Relaxed crystal structures

Ca3Al8RhO16 (Cm), relaxed in r2SCAN:
{"group": "Cm", "cell": {"a": 11.103, "b": 7.484, "c": 8.044, "beta": 121.08}, "sites": [["Ca", "2a", 0, 0, 0], ["Ca", "4b", 0.1993, 0.2494, 0.8615], ["Al", "2a", 0.078, 0, 0.5436], ["Al", "2a", 0.3385, 0, 0.565], ["Al", "2a", 0.578, 0, 0.5447], ["Al", "2a", 0.8379, 0, 0.5603], ["Al", "4b", 0.1206, 0.2503, 0.3163], ["Al", "4b", 0.3626, 0.2496, 0.3041], ["Rh", "2a", 0.5036, 0, 0.0098], ["O", "2a", 0.0317, 0, 0.7373], ["O", "2a", 0.1345, 0, 0.3581], ["O", "2a", 0.2743, 0, 0.7373], ["O", "2a", 0.3853, 0, 0.3613], ["O", "2a", 0.531, 0, 0.741], ["O", "2a", 0.6328, 0, 0.3539], ["O", "2a", 0.7713, 0, 0.7326], ["O", "2a", 0.8847, 0, 0.3585], ["O", "4b", 0.0653, 0.2503, 0.506], ["O", "4b", 0.1682, 0.2467, 0.1242], ["O", "4b", 0.3141, 0.2507, 0.5029], ["O", "4b", 0.4268, 0.2522, 0.1279]]}

Ca3Al8RhO16 (Cm), relaxed in PBE0:
{"group": "Cm", "cell": {"a": 11.087, "b": 7.5, "c": 8.032, "beta": 121.06}, "sites": [["Ca", "2a", 0, 0, 0], ["Ca", "4b", 0.1986, 0.2495, 0.8597], ["Al", "2a", 0.0776, 0, 0.5425], ["Al", "2a", 0.3382, 0, 0.5639], ["Al", "2a", 0.5776, 0, 0.5436], ["Al", "2a", 0.8374, 0, 0.559], ["Al", "4b", 0.1204, 0.2504, 0.3156], ["Al", "4b", 0.3623, 0.2496, 0.3031], ["Rh", "2a", 0.5036, 0, 0.0096], ["O", "2a", 0.0313, 0, 0.7364], ["O", "2a", 0.1341, 0, 0.3569], ["O", "2a", 0.2744, 0, 0.7368], ["O", "2a", 0.385, 0, 0.3605], ["O", "2a", 0.5307, 0, 0.7406], ["O", "2a", 0.6324, 0, 0.3528], ["O", "2a", 0.7709, 0, 0.7317], ["O", "2a", 0.8845, 0, 0.3574], ["O", "4b", 0.065, 0.2503, 0.5051], ["O", "4b", 0.1677, 0.2476, 0.123], ["O", "4b", 0.3138, 0.2508, 0.5018], ["O", "4b", 0.4265, 0.2511, 0.1267]]}

Ca3Al8OsO16 (P1), relaxed in r2SCAN:
{"group": "P1", "cell": {"a": 6.69, "b": 8.294, "c": 6.695, "alpha": 98.62, "beta": 68.45, "gamma": 64.95}, "sites": [["Os", "1a", 0.6351, 0.5002, 0.6096], ["Ca", "1a", 0.7769, 0.4364, 1.0247], ["Ca", "1a", 0.2066, 0.5647, 0.0247], ["Ca", "1a", 0.242, 0.4355, 0.4863], ["Al", "1a", 0.9881, 0.1076, 0.3587], ["Al", "1a", 0.5288, 0.8745, 0.1251], ["Al", "1a", 0.2347, 0.1124, 0.6101], ["Al", "1a", 0.265, 0.8904, 0.8861], ["Al", "1a", 0.4777, 0.1286, 0.8647], ["Al", "1a", 0.0225, 0.874, 0.6258], ["Al", "1a", 0.7324, 0.1085, 0.1092], ["Al", "1a", 0.7594, 0.8744, 0.3967], ["O", "1a", 0.7379, 0.2981, 0.3164], ["O", "1a", 0.7714, 0.7046, 0.1727], ["O", "1a", 0.4794, 0.9334, 0.6601], ["O", "1a", 0.0097, 0.0742, 0.8438], ["O", "1a", -0.0225, 0.3006, 0.5638], ["O", "1a", 0.5111, 0.692, 0.9246], ["O", "1a", 0.7369, 0.9286, 0.9014], ["O", "1a", 0.7659, 0.0663, 0.5886], ["O", "1a", 0.2208, 0.3031, 0.8141], ["O", "1a", 0.2715, 0.6966, 0.6884], ["O", "1a", 0.9871, 0.9258, 0.1516], ["O", "1a", 0.508, 0.0767, 0.3451], ["O", "1a", 0.4857, 0.302, 0.0745], ["O", "1a", 1.0269, 0.699, 0.4217], ["O", "1a", 0.2393, 0.9278, 0.4046], ["O", "1a", 0.2682, 0.0661, 0.0913]]}

Ca3Al8MoO16 (P1), relaxed in r2SCAN:
{"group": "P1", "cell": {"a": 6.71, "b": 8.096, "c": 6.71, "alpha": 97.26, "beta": 68.09, "gamma": 65.74}, "sites": [["Mo", "1a", 0.6511, 0.5163, 0.5927], ["Ca", "1a", 0.7918, 0.4304, 0.9989], ["Ca", "1a", 0.1976, 0.5714, 0.033], ["Ca", "1a", 0.27, 0.4299, 0.4742], ["Al", "1a", 0.9895, 0.1145, 0.3576], ["Al", "1a", 0.5219, 0.8729, 0.1334], ["Al", "1a", 0.2395, 0.1118, 0.6059], ["Al", "1a", 0.2604, 0.8904, 0.8934], ["Al", "1a", 0.4826, 0.1292, 0.8617], ["Al", "1a", 0.0175, 0.8726, 0.6329], ["Al", "1a", 0.7379, 0.109, 0.1058], ["Al", "1a", 0.7567, 0.876, 0.4008], ["O", "1a", 0.7454, 0.2985, 0.3022], ["O", "1a", 0.7619, 0.701, 0.1879], ["O", "1a", 0.4786, 0.9319, 0.663], ["O", "1a", 0.0133, 0.0744, 0.842], ["O", "1a", -0.0058, 0.3017, 0.5567], ["O", "1a", 0.5025, 0.6934, 0.9386], ["O", "1a", 0.7332, 0.9291, 0.9069], ["O", "1a", 0.7682, 0.0681, 0.5879], ["O", "1a", 0.2358, 0.3043, 0.8027], ["O", "1a", 0.2597, 0.6972, 0.6988], ["O", "1a", 0.9852, 0.925, 0.1566], ["O", "1a", 0.5133, 0.0747, 0.3424], ["O", "1a", 0.4962, 0.3045, 0.0624], ["O", "1a", 1.0131, 0.6963, 0.4346], ["O", "1a", 0.2351, 0.928, 0.4087], ["O", "1a", 0.2691, 0.069, 0.0904]]}

Ca3Al8IrO16 (Cm), relaxed in r2SCAN:
{"group": "Cm", "cell": {"a": 11.109, "b": 7.484, "c": 8.06, "beta": 120.99}, "sites": [["Ca", "2a", 0, 0, 0], ["Ca", "4b", 0.1998, 0.2492, 0.8624], ["Al", "2a", 0.0777, 0, 0.5437], ["Al", "2a", 0.3379, 0, 0.564], ["Al", "2a", 0.5782, 0, 0.5449], ["Al", "2a", 0.8381, 0, 0.561], ["Al", "4b", 0.1207, 0.2499, 0.3165], ["Al", "4b", 0.3631, 0.2496, 0.3054], ["Ir", "2a", 0.5027, 0, 0.0076], ["O", "2a", 0.0317, 0, 0.7374], ["O", "2a", 0.1349, 0, 0.3592], ["O", "2a", 0.2736, 0, 0.736], ["O", "2a", 0.386, 0, 0.3622], ["O", "2a", 0.5303, 0, 0.7399], ["O", "2a", 0.6329, 0, 0.3544], ["O", "2a", 0.771, 0, 0.7324], ["O", "2a", 0.8848, 0, 0.3597], ["O", "4b", 0.0654, 0.2504, 0.5064], ["O", "4b", 0.1694, 0.244, 0.1258], ["O", "4b", 0.314, 0.2508, 0.503], ["O", "4b", 0.427, 0.2547, 0.1295]]}

Ca3Al8ZrO16 (Cm), relaxed in r2SCAN:
{"group": "Cm", "cell": {"a": 11.094, "b": 7.48, "c": 8.081, "beta": 120.87}, "sites": [["Ca", "2a", 0, 0, 0], ["Ca", "4b", 0.1998, 0.2497, 0.8623], ["Al", "2a", 0.0791, 0, 0.5465], ["Al", "2a", 0.3392, 0, 0.5652], ["Al", "2a", 0.5783, 0, 0.5461], ["Al", "2a", 0.839, 0, 0.5626], ["Al", "4b", 0.1225, 0.2476, 0.3216], ["Al", "4b", 0.3631, 0.25, 0.305], ["Zr", "2a", 0.5049, 0, 0.0143], ["O", "2a", 0.0322, 0, 0.7381], ["O", "2a", 0.135, 0, 0.3594], ["O", "2a", 0.2734, 0, 0.7357], ["O", "2a", 0.3856, 0, 0.3624], ["O", "2a", 0.5315, 0, 0.7401], ["O", "2a", 0.6324, 0, 0.3535], ["O", "2a", 0.771, 0, 0.732], ["O", "2a", 0.8861, 0, 0.3611], ["O", "4b", 0.0657, 0.2503, 0.5068], ["O", "4b", 0.1687, 0.2511, 0.1273], ["O", "4b", 0.3146, 0.2506, 0.5035], ["O", "4b", 0.4286, 0.249, 0.131]]}

Ca3Al8ZrO16 (Cm), no spin, relaxed in r2SCAN:
{"group": "Cm", "cell": {"a": 11.056, "b": 7.47, "c": 8.086, "beta": 120.74}, "sites": [["Ca", "2a", 0, 0, 0], ["Ca", "4b", 0.1998, 0.2497, 0.863], ["Al", "2a", 0.0793, 0, 0.5466], ["Al", "2a", 0.3373, 0, 0.5601], ["Al", "2a", 0.5777, 0, 0.5453], ["Al", "2a", 0.8389, 0, 0.5616], ["Al", "4b", 0.1221, 0.2477, 0.3211], ["Al", "4b", 0.3622, 0.2507, 0.3028], ["Zr", "2a", 0.5023, 0, 0.0084], ["O", "2a", 0.0321, 0, 0.7366], ["O", "2a", 0.1354, 0, 0.3601], ["O", "2a", 0.277, 0, 0.7355], ["O", "2a", 0.3849, 0, 0.3611], ["O", "2a", 0.5276, 0, 0.7392], ["O", "2a", 0.6305, 0, 0.3497], ["O", "2a", 0.7697, 0, 0.7296], ["O", "2a", 0.8864, 0, 0.36], ["O", "4b", 0.0655, 0.2505, 0.5065], ["O", "4b", 0.1667, 0.2527, 0.1266], ["O", "4b", 0.314, 0.2513, 0.5014], ["O", "4b", 0.4298, 0.2481, 0.1305]]}

Ca3PtAl8O16 (Cm), relaxed in r2SCAN:
{"group": "Cm", "cell": {"a": 11.198, "b": 7.558, "c": 8.043, "beta": 121.23}, "sites": [["Ca", "2a", 0, 0, 0], ["Ca", "4b", 0.2212, 0.2351, 0.8674], ["Pt", "2a", 0.616, 0, 0.0516], ["Al", "2a", 0.0846, 0, 0.547], ["Al", "2a", 0.3437, 0, 0.5747], ["Al", "2a", 0.5857, 0, 0.5572], ["Al", "2a", 0.8462, 0, 0.5621], ["Al", "4b", 0.1215, 0.2465, 0.3165], ["Al", "4b", 0.3722, 0.2485, 0.3128], ["O", "2a", 0.0379, 0, 0.7413], ["O", "2a", 0.1402, 0, 0.3601], ["O", "2a", 0.2715, 0, 0.7307], ["O", "2a", 0.3953, 0, 0.373], ["O", "2a", 0.5426, 0, 0.7537], ["O", "2a", 0.6442, 0, 0.3337], ["O", "2a", 0.7759, 0, 0.7266], ["O", "2a", 0.8952, 0, 0.3706], ["O", "4b", 0.0737, 0.2558, 0.511], ["O", "4b", 0.1699, 0.2342, 0.1209], ["O", "4b", 0.318, 0.2499, 0.5024], ["O", "4b", 0.4314, 0.2647, 0.1399]]}
